Relaxed structures: P63/mmc TaS2(0001) on P63/mmc Ti2InN(0001)

7 cells of TaS2(0001) on 9 of Ti2InN(0001), with [1-540] along [11-20]; the film is strained by +4.6% and +4.6% in the plane and −1.6% along its normal. The learned potential PET-MAD placed the film on the substrate, for up to three pairs of terminations. DFT then relaxed up to 6 Å on each side of the interface, with the rest of the substrate held and the rest of the film rigid, and the same atoms of each slab alone.

The interface (18 In, 18 N, 28 S, 14 Ta and 36 Ti atoms), relaxed in r2SCAN+rVV10:
114
Lattice="9.1948 0 0 -4.5974 7.9629 0 0 0 35.84" pbc="T T F"
In -0.008 1.757 6.616
In 3.057 1.757 6.616
In 6.122 1.757 6.616
In -1.541 4.412 6.616
In 1.524 4.412 6.616
In 4.589 4.412 6.616
In -3.073 7.066 6.616
In -0.008 7.066 6.616
In 3.057 7.066 6.616
Ti 1.529 0.88 9.071
Ti 4.594 0.88 9.071
Ti 7.659 0.88 9.071
Ti -0.003 3.534 9.071
Ti 3.062 3.534 9.071
Ti 6.126 3.534 9.071
Ti -1.536 6.189 9.071
Ti 1.529 6.189 9.071
Ti 4.594 6.189 9.071
N 1.528 2.651 10.181
N 4.593 2.651 10.181
N 7.658 2.651 10.181
N -0.004 5.305 10.181
N 3.061 5.305 10.181
N 6.126 5.305 10.181
N -1.537 7.96 10.181
N 1.528 7.96 10.181
N 4.593 7.96 10.181
Ti -0.003 1.766 11.283
Ti 3.062 1.766 11.283
Ti 6.127 1.766 11.283
Ti -1.536 4.42 11.283
Ti 1.529 4.42 11.283
Ti 4.594 4.42 11.283
Ti -3.068 7.074 11.283
Ti -0.003 7.074 11.283
Ti 3.062 7.074 11.283
In 1.532 0.885 13.639
In 4.597 0.885 13.639
In 7.662 0.885 13.639
In 0 3.539 13.639
In 3.065 3.539 13.639
In 6.13 3.539 13.639
In -1.533 6.193 13.639
In 1.533 6.193 13.639
In 4.597 6.193 13.639
Ti -0.035 1.757 16.02
Ti 3.066 1.758 15.99
Ti -1.545 4.429 16
Ti 4.596 4.428 16
Ti 1.529 4.459 16.003
Ti -3.072 7.083 16.018
Ti 0.002 7.091 16.043
Ti 6.13 1.748 16.058
Ti 3.056 7.114 16.061
N 4.589 2.632 17.108
N 1.517 2.671 17.093
N 7.635 2.685 17.132
N 0.003 5.337 17.102
N 3.112 5.328 17.126
N 6.133 5.297 17.07
N -1.549 7.921 17.134
N -0.012 0.02 17.163
N 1.528 7.959 17.211
Ti 3.064 3.543 18.137
Ti 1.549 0.908 18.165
Ti -0.029 3.58 18.163
Ti 4.664 6.221 18.241
Ti 4.538 0.841 18.27
Ti 6.064 3.543 18.262
Ti -1.525 6.095 18.272
Ti 1.612 6.166 18.287
Ti 7.629 0.984 18.39
S 5.646 1.768 20.2
S 6.12 5.173 20.177
S 0.154 6.34 20.236
S 3.419 7.255 20.181
S -0.343 2.644 20.292
S 2.297 0.603 20.37
S 2.781 3.973 20.405
Ta -1.087 4.711 21.73
Ta 4.245 0.233 21.83
Ta 7.49 1.249 21.803
Ta 4.859 3.619 21.785
Ta 2.136 5.875 21.831
Ta -3.719 7.016 21.786
Ta 1.567 2.423 21.908
S 6.167 5.12 23.237
S 2.233 0.504 23.329
S 5.539 1.746 23.277
S -0.454 2.837 23.284
S 2.891 3.99 23.331
S 0.165 6.231 23.272
S 3.525 7.335 23.282
S 0.233 0.937 26.251
S 3.517 2.075 26.251
S 6.801 3.212 26.251
S 0.89 4.35 26.251
S 4.174 5.488 26.251
S -1.737 6.625 26.251
S 1.547 7.763 26.251
Ta 4.173 0.177 27.748
Ta 7.457 1.314 27.748
Ta 1.546 2.452 27.748
Ta 4.83 3.589 27.748
Ta -1.081 4.727 27.748
Ta 2.203 5.865 27.748
Ta -3.708 7.002 27.748
S 0.23 0.931 29.258
S 3.514 2.069 29.258
S 6.798 3.207 29.258
S 0.887 4.344 29.258
S 4.171 5.482 29.258
S -1.74 6.619 29.258
S 1.544 7.757 29.258

The strained slab of P63/mmc TaS2(0001) alone (28 S and 14 Ta atoms), relaxed in r2SCAN+rVV10:
42
Lattice="9.1948 0 0 -4.5974 7.9629 0 0 0 22.4" pbc="T T F"
S 2.187 0.576 6.687
S 5.471 1.713 6.687
S -0.44 2.851 6.687
S 2.844 3.988 6.687
S 6.128 5.126 6.687
S 0.217 6.263 6.687
S 3.501 7.401 6.687
Ta 4.173 0.199 8.199
Ta 7.457 1.337 8.199
Ta 1.546 2.474 8.199
Ta 4.83 3.612 8.199
Ta -1.081 4.749 8.199
Ta 2.203 5.887 8.199
Ta -3.708 7.025 8.199
S 2.187 0.575 9.704
S 5.471 1.713 9.704
S -0.44 2.85 9.704
S 2.844 3.988 9.704
S 6.128 5.126 9.704
S 0.217 6.263 9.704
S 3.501 7.401 9.704
S 0.217 0.964 12.709
S 3.5 2.102 12.709
S 6.784 3.239 12.709
S 0.873 4.377 12.709
S 4.157 5.515 12.709
S -1.754 6.652 12.709
S 1.53 7.79 12.709
Ta 4.157 0.204 14.205
Ta 7.441 1.341 14.205
Ta 1.53 2.479 14.205
Ta 4.813 3.616 14.205
Ta -1.097 4.754 14.205
Ta 2.186 5.892 14.205
Ta -3.725 7.029 14.205
S 0.214 0.958 15.716
S 3.498 2.096 15.716
S 6.782 3.234 15.716
S 0.871 4.371 15.716
S 4.155 5.509 15.716
S -1.756 6.646 15.716
S 1.527 7.784 15.716
